Relaxed surfaces of Co2FeGe (Fm-3m)

Miller indices refer to the conventional cell with roughly a = 5.7 Å. A slab's termination, or an adsorbate's site, needn't be the most stable one. Unless it was free, the lattice is the bulk crystal's, which may come from another functional.

A (110) slab (10 Co, 5 Fe and 5 Ge atoms, net moment 29.4 μB), relaxed in r2SCAN:
20
Lattice="4.0327 0 0 0 5.7032 0 0 0 22.2055" pbc="T T F"
Ge 0 2.852 6.958
Fe 0 0 7.119
Co 2.016 1.448 7.156
Co 2.016 4.255 7.156
Ge 2.016 0 9.079
Co 0 1.429 9.097
Fe 2.016 2.852 9.097
Co 0 4.274 9.097
Fe 0 0 11.103
Co 2.016 1.412 11.103
Ge 0 2.852 11.103
Co 2.016 4.291 11.103
Ge 2.016 0 13.126
Co 0 1.429 13.108
Fe 2.016 2.852 13.109
Co 0 4.274 13.108
Co 2.016 1.448 15.049
Co 2.016 4.255 15.049
Fe 0 0 15.087
Ge 0 2.852 15.248

A (110) slab with H2O added as an adsorbate (20 Co, 10 Fe, 10 Ge, 2 H and 1 O atoms, net moment 58.2 μB), relaxed in r2SCAN with the first 24 atoms held:
43
Lattice="4.0327 5.7032 0 -4.0327 5.7032 0 0 0 22.2055" pbc="T T F"
Ge 0 2.852 5.708
Ge 0 8.555 5.708
Fe 0 0 5.869
Co -2.016 4.255 5.906
Co 2.016 4.255 5.906
Fe 0 5.703 5.869
Co -2.016 7.151 5.906
Co 2.016 7.151 5.906
Co 0 1.429 7.847
Fe -2.016 2.852 7.847
Fe 2.016 2.852 7.847
Co 0 4.274 7.847
Ge -2.016 5.703 7.829
Ge 2.016 5.703 7.829
Co 0 7.132 7.847
Co 0 9.977 7.847
Fe 0 0 9.853
Ge 0 2.852 9.853
Co -2.016 4.291 9.853
Co 2.016 4.291 9.853
Fe 0 5.703 9.853
Co -2.016 7.115 9.853
Co 2.016 7.115 9.853
Ge 0 8.555 9.853
Fe 2.016 2.853 11.844
Co -0.006 4.276 11.844
Co 0.008 7.129 11.844
Co 0.001 1.42 11.869
Ge -2.026 5.702 11.877
Ge 2.025 5.701 11.88
Fe 2.015 8.553 11.851
Co -0.004 9.986 11.871
Co -1.989 4.244 13.782
Co 2.029 4.237 13.777
Fe -0.007 5.705 13.825
Co -2.028 7.167 13.767
Co 1.99 7.158 13.792
Fe -0.003 0.003 13.943
Ge 0.005 2.866 13.973
Ge -0.007 8.534 13.972
O -3.898 5.671 16.141
H -2.954 5.858 16.265
H 0.023 10.442 16.377

A (110) slab with H2O added as an adsorbate (20 Co, 10 Fe, 10 Ge, 2 H and 1 O atoms, net moment 58.5 μB), relaxed in r2SCAN with the first 24 atoms held:
43
Lattice="4.0327 5.7032 0 -4.0327 5.7032 0 0 0 22.2055" pbc="T T F"
Ge 0 2.852 5.708
Ge 0 8.555 5.708
Fe 0 0 5.869
Co -2.016 4.255 5.906
Co 2.016 4.255 5.906
Fe 0 5.703 5.869
Co -2.016 7.151 5.906
Co 2.016 7.151 5.906
Co 0 1.429 7.847
Fe -2.016 2.852 7.847
Fe 2.016 2.852 7.847
Co 0 4.274 7.847
Ge -2.016 5.703 7.829
Ge 2.016 5.703 7.829
Co 0 7.132 7.847
Co 0 9.977 7.847
Fe 0 0 9.853
Ge 0 2.852 9.853
Co -2.016 4.291 9.853
Co 2.016 4.291 9.853
Fe 0 5.703 9.853
Co -2.016 7.115 9.853
Co 2.016 7.115 9.853
Ge 0 8.555 9.853
Co 0.004 4.275 11.85
Fe 2.016 8.548 11.849
Co -0.003 9.977 11.846
Co 0.009 1.433 11.86
Ge -2.016 5.711 11.888
Ge 2.016 5.7 11.868
Co -0.01 7.134 11.864
Fe -2.016 8.539 11.884
Co -2.022 4.242 13.769
Co 2.016 4.263 13.799
Fe 0.014 5.698 13.827
Fe 4.02 5.696 13.815
Co 2.019 7.151 13.78
Co -2.01 7.114 13.902
Ge -0.016 2.877 13.977
Ge 0.014 8.581 13.987
O -2.017 6.923 16.119
H -2.252 5.99 16.226
H -2.78 7.425 16.433

A (110) slab with NH3 added as an adsorbate (20 Co, 10 Fe, 10 Ge, 3 H and 1 N atoms, net moment 58 μB), relaxed in r2SCAN with the first 24 atoms held:
44
Lattice="4.0327 5.7032 0 -4.0327 5.7032 0 0 0 22.2055" pbc="T T F"
Ge 0 2.852 5.708
Ge 0 8.555 5.708
Fe 0 0 5.869
Co -2.016 4.255 5.906
Co 2.016 4.255 5.906
Fe 0 5.703 5.869
Co -2.016 7.151 5.906
Co 2.016 7.151 5.906
Co 0 1.429 7.847
Fe -2.016 2.852 7.847
Fe 2.016 2.852 7.847
Co 0 4.274 7.847
Ge -2.016 5.703 7.829
Ge 2.016 5.703 7.829
Co 0 7.132 7.847
Co 0 9.977 7.847
Fe 0 0 9.853
Ge 0 2.852 9.853
Co -2.016 4.291 9.853
Co 2.016 4.291 9.853
Fe 0 5.703 9.853
Co -2.016 7.115 9.853
Co 2.016 7.115 9.853
Ge 0 8.555 9.853
Fe -2.016 2.851 11.847
Fe 2.016 2.852 11.847
Co 0 4.279 11.84
Co 0 7.127 11.84
Co 0 1.42 11.87
Ge -2.032 5.703 11.879
Ge 2.032 5.703 11.881
Co 0 9.986 11.87
Co -2.01 4.241 13.773
Co 2.01 4.239 13.775
Fe 0 5.703 13.818
Co -2.01 7.165 13.773
Co 2.01 7.167 13.775
Fe 0 0 13.973
Ge -0.001 2.876 13.964
Ge 0 8.53 13.965
N 4.03 5.705 16.121
H 0.465 0.828 16.478
H 3.071 5.703 16.452
H 0.468 10.584 16.48

A (110) slab with NH3 added as an adsorbate (20 Co, 10 Fe, 10 Ge, 3 H and 1 N atoms, net moment 58.3 μB), relaxed in r2SCAN with the first 24 atoms held:
44
Lattice="4.0327 5.7032 0 -4.0327 5.7032 0 0 0 22.2055" pbc="T T F"
Ge 0 2.852 5.708
Ge 0 8.555 5.708
Fe 0 0 5.869
Co -2.016 4.255 5.906
Co 2.016 4.255 5.906
Fe 0 5.703 5.869
Co -2.016 7.151 5.906
Co 2.016 7.151 5.906
Co 0 1.429 7.847
Fe -2.016 2.852 7.847
Fe 2.016 2.852 7.847
Co 0 4.274 7.847
Ge -2.016 5.703 7.829
Ge 2.016 5.703 7.829
Co 0 7.132 7.847
Co 0 9.977 7.847
Fe 0 0 9.853
Ge 0 2.852 9.853
Co -2.016 4.291 9.853
Co 2.016 4.291 9.853
Fe 0 5.703 9.853
Co -2.016 7.115 9.853
Co 2.016 7.115 9.853
Ge 0 8.555 9.853
Co 0.003 4.275 11.844
Fe 2.016 8.549 11.849
Co -0.003 9.977 11.844
Co 0.01 1.432 11.862
Ge -2.016 5.715 11.893
Ge 2.016 5.701 11.864
Co -0.011 7.136 11.862
Fe -2.016 8.534 11.896
Co -2.018 4.234 13.766
Co 2.015 4.274 13.796
Fe 0.016 5.7 13.814
Fe 4.015 5.694 13.815
Co 2.021 7.144 13.778
Co -2.015 7.089 13.94
Ge -0.009 2.876 13.967
Ge 0.009 8.577 13.971
N -2.053 6.986 16.059
H -1.439 6.265 16.419
H -2.986 6.796 16.41
H -1.754 7.88 16.434

A (110) slab (20 Co, 10 Fe and 10 Ge atoms, net moment 58.4 μB), relaxed in r2SCAN with the first 24 atoms held:
40
Lattice="4.0327 5.7032 0 -4.0327 5.7032 0 0 0 22.2055" pbc="T T F"
Ge 0 2.852 5.708
Ge 0 8.555 5.708
Fe 0 0 5.869
Co -2.016 4.255 5.906
Co 2.016 4.255 5.906
Fe 0 5.703 5.869
Co -2.016 7.151 5.906
Co 2.016 7.151 5.906
Co 0 1.429 7.847
Fe -2.016 2.852 7.847
Fe 2.016 2.852 7.847
Co 0 4.274 7.847
Ge -2.016 5.703 7.829
Ge 2.016 5.703 7.829
Co 0 7.132 7.847
Co 0 9.977 7.847
Fe 0 0 9.853
Ge 0 2.852 9.853
Co -2.016 4.291 9.853
Co 2.016 4.291 9.853
Fe 0 5.703 9.853
Co -2.016 7.115 9.853
Co 2.016 7.115 9.853
Ge 0 8.555 9.853
Co 0 1.429 11.857
Fe -2.016 2.851 11.859
Fe 2.016 2.852 11.859
Co 0 4.274 11.856
Ge -2.017 5.703 11.876
Ge 2.017 5.703 11.878
Co 0 7.133 11.856
Co 0 9.977 11.857
Fe 0 0 13.838
Co -2.015 4.254 13.793
Co 2.016 4.253 13.795
Fe 0 5.703 13.837
Co -2.015 7.152 13.793
Co 2.016 7.154 13.795
Ge -0.001 2.85 14.001
Ge 0 8.556 14.002
